Relaxed surfaces of Ni7Sb2 (C2/m)

Miller indices refer to the conventional cell with roughly a = 8.1 Å, b = 3.7 Å, c = 7.8 Å, beta = 108.4°. A slab's termination, or an adsorbate's site, needn't be the most stable one. Unless it was free, the lattice is the bulk crystal's, which may come from another functional.

A (310) slab with C added as an adsorbate (1 C, 28 Ni and 8 Sb atoms), relaxed in RPBE with the first 18 atoms held:
37
Lattice="7.0284 0 0 -1.3044 7.7738 0 0 0 20.8543" pbc="T T F"
Sb 5.146 2.271 5.809
Sb -0.298 6.574 5.773
Ni 3.092 0.511 6.007
Ni 0.629 1.453 6.023
Ni 2.616 3.187 6.044
Ni 4.641 4.846 5.988
Ni 2.197 5.684 6.02
Ni 4.215 7.417 6.011
Ni 0.219 3.994 6.054
Ni 0.006 0.005 8.092
Ni 4.558 0.879 8.093
Sb 2.074 1.751 8.141
Ni 6.549 2.653 8.081
Ni 4.141 3.465 8.15
Ni 1.571 4.31 8.092
Ni -0.866 5.172 8.067
Sb 3.651 6.017 8.115
Ni 1.147 6.922 8.084
Sb 6.036 1.222 10.198
Ni 5.524 3.747 10.23
Sb 0.514 5.513 10.202
Ni 1.461 0.316 10.281
Ni 3.533 2.071 10.306
Ni 1.105 2.957 10.279
Ni 3.134 4.62 10.263
Ni 5.098 6.369 10.317
Ni 2.652 7.259 10.287
Ni 2.581 3.289 12.301
Ni 0.048 4.063 12.32
Ni 1.883 5.692 12.277
Sb 2.944 0.61 12.541
Ni 0.698 1.734 12.452
Ni 5.253 1.993 12.556
Sb 4.624 4.759 12.576
Ni -0.653 6.956 12.63
Ni 3.873 7.168 12.59
C 6.471 0.58 12.971

A (310) slab with C added as an adsorbate (1 C, 28 Ni and 8 Sb atoms), relaxed in RPBE with the first 18 atoms held:
37
Lattice="7.0284 0 0 -1.3044 7.7738 0 0 0 20.8543" pbc="T T F"
Sb 5.146 2.271 5.809
Sb -0.298 6.574 5.773
Ni 3.092 0.511 6.007
Ni 0.629 1.453 6.023
Ni 2.616 3.187 6.044
Ni 4.641 4.846 5.988
Ni 2.197 5.684 6.02
Ni 4.215 7.417 6.011
Ni 0.219 3.994 6.054
Ni 0.006 0.005 8.092
Ni 4.558 0.879 8.093
Sb 2.074 1.751 8.141
Ni 6.549 2.653 8.081
Ni 4.141 3.465 8.15
Ni 1.571 4.31 8.092
Ni -0.866 5.172 8.067
Sb 3.651 6.017 8.115
Ni 1.147 6.922 8.084
Sb 6.071 1.227 10.226
Ni 3.55 2.021 10.238
Ni 5.495 3.768 10.174
Ni 3.137 4.583 10.24
Sb 0.507 5.563 10.178
Ni 1.497 0.395 10.278
Ni 5.084 6.374 10.279
Ni 2.613 7.174 10.359
Ni 1.094 3.073 10.486
Ni 5.126 2.279 12.322
Ni 2.875 2.997 12.404
Ni -0.45 4.179 12.426
Ni 1.756 5.296 12.416
Ni -0.447 6.759 12.353
Ni 4.237 7.681 12.395
Ni 0.584 1.654 12.462
C 1.163 3.455 12.504
Sb 2.99 0.43 12.622
Sb 4.306 5.153 12.576

A (310) slab (28 Ni and 8 Sb atoms), relaxed in RPBE with the first 18 atoms held:
36
Lattice="7.0284 0 0 -1.3044 7.7738 0 0 0 20.8543" pbc="T T F"
Sb 5.146 2.271 5.809
Sb -0.298 6.574 5.773
Ni 3.092 0.511 6.007
Ni 0.629 1.453 6.023
Ni 2.616 3.187 6.044
Ni 4.641 4.846 5.988
Ni 2.197 5.684 6.02
Ni 4.215 7.417 6.011
Ni 0.219 3.994 6.054
Ni 0.006 0.005 8.092
Ni 4.558 0.879 8.093
Sb 2.074 1.751 8.141
Ni 6.549 2.653 8.081
Ni 4.141 3.465 8.15
Ni 1.571 4.31 8.092
Ni -0.866 5.172 8.067
Sb 3.651 6.017 8.115
Ni 1.147 6.922 8.084
Sb 6.014 1.235 10.241
Ni 5.524 3.786 10.205
Sb 0.561 5.5 10.214
Ni 1.487 0.328 10.269
Ni 3.503 2.079 10.288
Ni 1.066 2.941 10.262
Ni 3.114 4.598 10.272
Ni 5.105 6.372 10.261
Ni 2.629 7.246 10.263
Ni 0.445 1.562 12.334
Ni 2.421 3.253 12.302
Ni 0.025 4.059 12.311
Ni 2.011 5.793 12.33
Ni -0.454 6.736 12.346
Ni 4.146 7.6 12.342
Ni 5.031 2.399 12.37
Sb 4.522 4.972 12.544
Sb 2.938 0.672 12.578

A (310) slab with O added as an adsorbate (28 Ni, 1 O and 8 Sb atoms), relaxed in RPBE with the first 18 atoms held:
37
Lattice="7.0284 0 0 -1.3044 7.7738 0 0 0 20.8543" pbc="T T F"
Sb 5.146 2.271 5.809
Sb -0.298 6.574 5.773
Ni 3.092 0.511 6.007
Ni 0.629 1.453 6.023
Ni 2.616 3.187 6.044
Ni 4.641 4.846 5.988
Ni 2.197 5.684 6.02
Ni 4.215 7.417 6.011
Ni 0.219 3.994 6.054
Ni 0.006 0.005 8.092
Ni 4.558 0.879 8.093
Sb 2.074 1.751 8.141
Ni 6.549 2.653 8.081
Ni 4.141 3.465 8.15
Ni 1.571 4.31 8.092
Ni -0.866 5.172 8.067
Sb 3.651 6.017 8.115
Ni 1.147 6.922 8.084
Ni 1.481 0.33 10.247
Sb 6.002 1.244 10.228
Ni 5.538 3.803 10.226
Sb 0.567 5.489 10.216
Ni 5.106 6.388 10.237
Ni 3.486 2.092 10.305
Ni 1.07 2.941 10.267
Ni 3.116 4.606 10.286
Ni 2.599 7.221 10.303
Ni 0.409 1.48 12.323
Ni -0.455 6.76 12.314
Ni 4.139 7.588 12.337
Ni 5.016 2.38 12.356
Ni 2.458 3.213 12.39
Ni 0.001 4.009 12.403
Ni 2.028 5.768 12.438
Sb 4.587 4.988 12.505
Sb 2.946 0.657 12.577
O 1.438 4.326 13.497

A (310) slab with O added as an adsorbate (28 Ni, 1 O and 8 Sb atoms), relaxed in RPBE with the first 18 atoms held:
37
Lattice="7.0284 0 0 -1.3044 7.7738 0 0 0 20.8543" pbc="T T F"
Sb 5.146 2.271 5.809
Sb -0.298 6.574 5.773
Ni 3.092 0.511 6.007
Ni 0.629 1.453 6.023
Ni 2.616 3.187 6.044
Ni 4.641 4.846 5.988
Ni 2.197 5.684 6.02
Ni 4.215 7.417 6.011
Ni 0.219 3.994 6.054
Ni 0.006 0.005 8.092
Ni 4.558 0.879 8.093
Sb 2.074 1.751 8.141
Ni 6.549 2.653 8.081
Ni 4.141 3.465 8.15
Ni 1.571 4.31 8.092
Ni -0.866 5.172 8.067
Sb 3.651 6.017 8.115
Ni 1.147 6.922 8.084
Sb 6.015 1.236 10.227
Ni 5.512 3.78 10.234
Sb 0.563 5.501 10.207
Ni 1.48 0.337 10.265
Ni 3.52 2.081 10.311
Ni 1.076 2.923 10.281
Ni 3.106 4.607 10.264
Ni 5.091 6.376 10.271
Ni 2.652 7.268 10.299
Ni 2.471 3.255 12.304
Ni 0.083 4.112 12.314
Ni 2.051 5.807 12.332
Ni -0.416 6.647 12.339
Ni 0.441 1.573 12.398
Ni 5.042 2.376 12.493
Ni 4.189 7.625 12.455
Sb 2.876 0.651 12.557
Sb 4.532 4.96 12.552
O 6.091 1.246 13.584

A (310) slab with O added as an adsorbate (28 Ni, 1 O and 8 Sb atoms), relaxed in RPBE with the first 18 atoms held:
37
Lattice="7.0284 0 0 -1.3044 7.7738 0 0 0 20.8543" pbc="T T F"
Sb 5.146 2.271 5.809
Sb -0.298 6.574 5.773
Ni 3.092 0.511 6.007
Ni 0.629 1.453 6.023
Ni 2.616 3.187 6.044
Ni 4.641 4.846 5.988
Ni 2.197 5.684 6.02
Ni 4.215 7.417 6.011
Ni 0.219 3.994 6.054
Ni 0.006 0.005 8.092
Ni 4.558 0.879 8.093
Sb 2.074 1.751 8.141
Ni 6.549 2.653 8.081
Ni 4.141 3.465 8.15
Ni 1.571 4.31 8.092
Ni -0.866 5.172 8.067
Sb 3.651 6.017 8.115
Ni 1.147 6.922 8.084
Ni 1.057 2.938 10.247
Ni 5.521 3.817 10.212
Sb 0.558 5.488 10.213
Ni 5.103 6.387 10.242
Ni 2.634 7.241 10.243
Ni 1.466 0.329 10.283
Sb 6.021 1.257 10.252
Ni 3.487 2.085 10.283
Ni 3.116 4.589 10.277
Ni 4.935 2.384 12.331
Ni 2.05 5.81 12.305
Ni -0.455 6.721 12.331
Ni 4.187 7.575 12.332
Ni 2.393 3.198 12.412
Ni -0.034 4.096 12.398
Sb 2.988 0.592 12.535
Ni 0.451 1.531 12.461
Sb 4.499 4.959 12.528
O 0.901 3.001 13.526
